Relaxed structures: I4/mcm Mo5Ge3(100) on P21 HfZrO4(001) [ferroelectric hafnia (100)]

1 cell of Mo5Ge3(100) on 2 of HfZrO4(001), with [001] along [010]; the film is strained by +2.5% and +2.2% in the plane and −1.2% along its normal. The learned potential PET-MAD placed the film on the substrate, for up to three pairs of terminations. DFT then relaxed up to 6 Å on each side of the interface, with the rest of the substrate held and the rest of the film rigid, and the same atoms of each slab alone.

The interface (18 Ge, 16 Hf, 30 Mo, 64 O and 16 Zr atoms), relaxed in r2SCAN+rVV10:
144
Lattice="0 5.0603 0 -10.0787 0 0 0 0 50.4" pbc="T T F"
O -10.071 1.216 7.125
O -5.032 1.216 7.125
O -7.593 3.902 7.315
O -2.554 3.902 7.315
Hf -8.872 2.496 8.055
Hf -3.832 2.496 8.055
Hf -6.269 0.032 8.237
Hf -1.23 0.032 8.237
O -7.369 1.572 8.921
O -2.33 1.572 8.921
O -9.978 3.769 9.163
O -4.938 3.769 9.163
O -9.982 1.246 9.709
O -4.943 1.246 9.709
O -7.303 4.206 10.05
O -2.263 4.206 10.05
Zr -6.247 2.51 10.665
Zr -1.208 2.51 10.665
Zr -8.889 0.005 10.957
Zr -3.85 0.005 10.957
O -7.906 1.769 11.547
O -2.867 1.769 11.547
O -5.218 3.786 11.98
O -0.178 3.786 11.98
O -5.236 1.26 12.284
O -0.197 1.26 12.284
O -7.907 4.335 12.763
O -2.868 4.335 12.763
Hf -8.916 2.516 13.285
Hf -3.877 2.516 13.285
Hf -6.209 5.046 13.62
Hf -1.169 5.046 13.62
O -7.218 1.805 14.142
O -2.179 1.805 14.142
O -9.878 3.782 14.668
O -4.838 3.782 14.668
O -9.887 1.254 14.838
O -4.848 1.254 14.838
O -7.185 4.362 15.38
O -2.145 4.362 15.38
Zr -6.22 2.51 15.911
Zr -1.181 2.51 15.911
Zr -8.904 5.04 16.241
Zr -3.864 5.04 16.241
O -7.939 1.832 16.771
O -2.9 1.832 16.771
O -5.237 3.784 17.314
O -0.197 3.784 17.314
O -5.246 1.252 17.484
O -0.206 1.252 17.484
O -7.906 4.335 18.01
O -2.866 4.335 18.01
Hf -8.915 2.516 18.532
Hf -3.876 2.516 18.532
Hf -6.208 5.046 18.867
Hf -1.168 5.046 18.867
O -7.217 1.805 19.389
O -2.177 1.805 19.389
O -9.877 3.782 19.915
O -4.837 3.782 19.915
O -9.886 1.254 20.084
O -4.846 1.254 20.084
O -7.184 4.362 20.627
O -2.144 4.362 20.627
Zr -6.219 2.51 21.158
Zr -1.18 2.51 21.158
Zr -8.902 5.04 21.488
Zr -3.863 5.04 21.488
O -7.938 1.832 22.018
O -2.899 1.832 22.018
O -5.231 3.792 22.514
O -0.191 3.794 22.515
O -5.236 1.256 22.823
O -0.198 1.262 22.775
O -2.851 4.31 23.216
O -7.873 4.271 23.259
Hf -8.942 2.547 23.798
Hf -3.833 2.53 23.797
Hf -1.222 0.039 24.124
Hf -6.201 5.008 24.127
O -2.248 1.748 24.705
O -7.395 1.59 24.761
O -4.927 3.693 25.077
O -9.929 3.864 25.067
O -9.968 1.378 25.476
O -4.951 1.113 25.555
O -2.319 4.198 25.735
O -7.227 4.168 25.942
Zr -6.276 2.447 26.47
Zr -1.185 2.742 26.546
Zr -8.789 0.187 26.601
Zr -3.882 4.829 26.784
O -2.481 1.284 27.361
O -7.658 1.523 27.534
O -4.759 3.145 27.606
O -0.158 4.3 27.563
Mo -3.188 2.542 28.963
Mo -1.645 5.033 28.958
Ge -4.231 0.083 29.717
Ge -0.63 2.424 29.702
Mo -5.158 2.571 30.771
Mo -9.812 5.019 30.76
Ge -7.482 3.795 31.048
Ge -7.478 1.264 31.234
Mo -2.428 3.801 31.349
Mo -2.438 1.279 31.38
Mo -9.767 2.558 32.073
Mo -5.187 5.024 32.077
Ge -0.771 0.013 33.016
Ge -4.104 2.521 33.017
Mo -6.734 2.567 33.552
Mo -8.216 5.017 33.552
Mo -1.618 2.541 33.957
Mo -3.262 5.048 33.956
Ge -9.166 2.53 34.539
Ge -5.79 5.053 34.538
Mo -0.116 5.05 35.45
Mo -4.767 2.534 35.45
Mo -7.474 1.267 36.177
Ge -2.444 1.264 36.175
Mo -7.477 3.796 36.187
Ge -2.443 3.795 36.188
Mo -4.765 0.007 36.912
Mo -0.114 2.518 36.912
Ge -9.168 0.002 37.823
Ge -5.787 2.522 37.826
Mo -1.635 0.001 38.405
Mo -3.244 2.524 38.408
Mo -8.208 2.523 38.836
Mo -6.751 5.058 38.841
Ge -0.741 2.532 39.349
Ge -4.137 5.055 39.351
Mo -9.792 0.001 40.322
Mo -5.174 2.528 40.326
Mo -2.439 1.266 41.004
Mo -2.437 3.795 41.005
Ge -7.475 1.266 41.208
Ge -7.485 3.795 41.196
Mo -9.822 2.522 41.659
Mo -5.141 5.053 41.658
Ge -4.277 2.525 42.771
Ge -0.603 5.054 42.772
Mo -1.726 2.528 43.242
Mo -3.155 5.059 43.239

The strained slab of I4/mcm Mo5Ge3(100) alone (18 Ge and 30 Mo atoms), relaxed in r2SCAN+rVV10:
48
Lattice="0 5.0603 0 -10.0787 0 0 0 0 28" pbc="T T F"
Mo -3.254 2.513 6.99
Mo -1.633 5.044 6.989
Ge -0.63 2.513 7.353
Ge -4.257 5.044 7.352
Mo -5.145 2.514 8.565
Mo -9.822 5.044 8.564
Ge -7.483 1.248 8.955
Ge -7.484 3.779 8.951
Mo -2.444 1.249 9.164
Mo -2.444 3.779 9.164
Mo -9.822 2.514 9.881
Mo -5.144 5.043 9.878
Ge -4.11 2.513 10.839
Ge -0.777 5.046 10.839
Mo -6.744 2.514 11.366
Mo -8.222 5.043 11.369
Mo -1.628 2.516 11.788
Mo -3.259 5.042 11.787
Ge -9.17 2.515 12.358
Ge -5.794 5.039 12.356
Mo -4.771 2.519 13.269
Mo -0.12 5.035 13.268
Mo -7.478 1.252 13.996
Ge -2.448 1.25 13.994
Mo -7.481 3.782 14.006
Ge -2.447 3.781 14.007
Mo -0.118 2.503 14.731
Mo -4.769 5.053 14.731
Ge -5.792 2.507 15.645
Ge -9.172 5.048 15.641
Mo -3.248 2.51 16.227
Mo -1.639 5.047 16.224
Mo -8.212 2.509 16.655
Mo -6.755 5.043 16.66
Ge -0.745 2.517 17.168
Ge -4.141 5.041 17.169
Mo -5.178 2.514 18.145
Mo -9.796 5.047 18.141
Mo -2.443 1.251 18.823
Mo -2.441 3.781 18.824
Ge -7.479 1.251 19.027
Ge -7.489 3.781 19.015
Mo -9.826 2.508 19.477
Mo -5.145 5.039 19.477
Ge -4.281 2.511 20.59
Ge -0.607 5.04 20.59
Mo -1.73 2.514 21.061
Mo -3.159 5.045 21.058

The interface (18 Ge, 16 Hf, 30 Mo, 64 O and 16 Zr atoms), relaxed in r2SCAN+rVV10:
144
Lattice="0 5.0603 0 -10.0787 0 0 0 0 50.4" pbc="T T F"
O -5.072 1.251 7.123
O -0.033 1.251 7.123
O -7.528 3.938 7.298
O -2.488 3.938 7.298
Zr -6.26 2.526 8.081
Zr -1.22 2.526 8.081
Zr -8.858 0.051 8.231
Zr -3.819 0.051 8.231
O -7.793 1.614 8.934
O -2.753 1.614 8.934
O -5.121 3.786 9.204
O -0.081 3.786 9.204
O -5.163 1.265 9.727
O -0.124 1.265 9.727
O -7.767 4.186 10.052
O -2.727 4.186 10.052
Hf -8.878 2.529 10.659
Hf -3.839 2.529 10.659
Hf -6.219 0.02 10.976
Hf -1.18 0.02 10.976
O -7.251 1.747 11.552
O -2.212 1.747 11.552
O -9.89 3.791 11.961
O -4.85 3.791 11.961
O -9.897 1.266 12.278
O -4.858 1.266 12.278
O -7.185 4.362 12.765
O -2.145 4.362 12.765
Zr -6.22 2.51 13.295
Zr -1.181 2.51 13.295
Zr -8.904 5.04 13.626
Zr -3.864 5.04 13.626
O -7.939 1.832 14.156
O -2.9 1.832 14.156
O -5.237 3.784 14.699
O -0.197 3.784 14.699
O -5.246 1.252 14.868
O -0.206 1.252 14.868
O -7.906 4.335 15.394
O -2.866 4.335 15.394
Hf -8.915 2.516 15.916
Hf -3.876 2.516 15.916
Hf -6.208 5.046 16.252
Hf -1.168 5.046 16.252
O -7.217 1.805 16.773
O -2.177 1.805 16.773
O -9.877 3.782 17.299
O -4.837 3.782 17.299
O -9.886 1.254 17.469
O -4.846 1.254 17.469
O -7.184 4.362 18.012
O -2.144 4.362 18.012
Zr -6.219 2.51 18.542
Zr -1.18 2.51 18.542
Zr -8.902 5.04 18.872
Zr -3.863 5.04 18.872
O -7.938 1.832 19.403
O -2.899 1.832 19.403
O -5.236 3.784 19.946
O -0.196 3.784 19.946
O -5.245 1.252 20.115
O -0.205 1.252 20.115
O -7.905 4.335 20.641
O -2.865 4.335 20.641
Hf -8.914 2.516 21.163
Hf -3.874 2.516 21.163
Hf -6.207 5.046 21.498
Hf -1.167 5.046 21.498
O -7.216 1.805 22.02
O -2.176 1.805 22.02
O -9.88 3.787 22.507
O -4.836 3.798 22.507
O -9.898 1.254 22.811
O -4.858 1.268 22.768
O -2.156 4.327 23.217
O -7.214 4.292 23.253
Zr -6.19 2.546 23.818
Zr -1.219 2.525 23.817
Zr -3.809 0.029 24.117
Zr -8.91 4.994 24.126
O -2.826 1.762 24.715
O -7.753 1.592 24.767
O -0.085 3.672 25.099
O -5.161 3.863 25.082
O -5.167 1.383 25.532
O -0.086 1.084 25.61
O -2.68 4.158 25.737
O -7.823 4.105 25.935
Hf -8.827 2.427 26.474
Hf -6.315 0.156 26.62
Hf -3.836 2.729 26.554
Hf -1.149 4.806 26.804
O -2.538 1.272 27.323
O -7.49 1.454 27.532
O -0.224 3.159 27.615
O -4.887 4.253 27.562
Mo -1.843 2.532 28.948
Mo -3.375 5.012 28.948
Ge -0.791 0.085 29.695
Ge -4.397 2.393 29.677
Mo -9.944 2.563 30.748
Mo -5.293 5.01 30.74
Ge -7.62 3.786 31.026
Ge -7.626 1.255 31.217
Mo -2.597 3.792 31.328
Mo -2.586 1.272 31.36
Mo -5.336 2.546 32.047
Mo -9.916 5.014 32.055
Ge -4.252 0 32.996
Ge -0.918 2.515 32.995
Mo -8.367 2.559 33.532
Mo -6.885 5.007 33.528
Mo -3.406 2.528 33.935
Mo -1.76 5.042 33.937
Ge -5.934 2.514 34.516
Ge -9.31 5.051 34.518
Mo -0.261 2.511 35.428
Mo -4.911 5.055 35.429
Mo -7.621 1.258 36.166
Ge -2.587 1.256 36.166
Mo -7.618 3.788 36.156
Ge -2.589 3.786 36.153
Mo -4.909 2.528 36.89
Mo -0.259 5.039 36.891
Ge -9.313 2.524 37.801
Ge -5.932 5.043 37.805
Mo -1.78 2.522 38.383
Mo -3.389 5.046 38.387
Mo -6.896 2.519 38.82
Mo -8.353 5.044 38.815
Ge -4.281 2.516 39.329
Ge -0.886 5.053 39.328
Mo -9.937 2.523 40.301
Mo -5.319 5.05 40.304
Mo -2.581 1.256 40.983
Mo -2.584 3.787 40.983
Ge -7.63 1.256 41.174
Ge -7.62 3.787 41.187
Mo -5.286 2.514 41.636
Mo -9.967 5.044 41.637
Ge -4.422 5.047 42.749
Ge -0.747 2.515 42.75
Mo -3.299 2.521 43.218
Mo -1.871 5.05 43.221
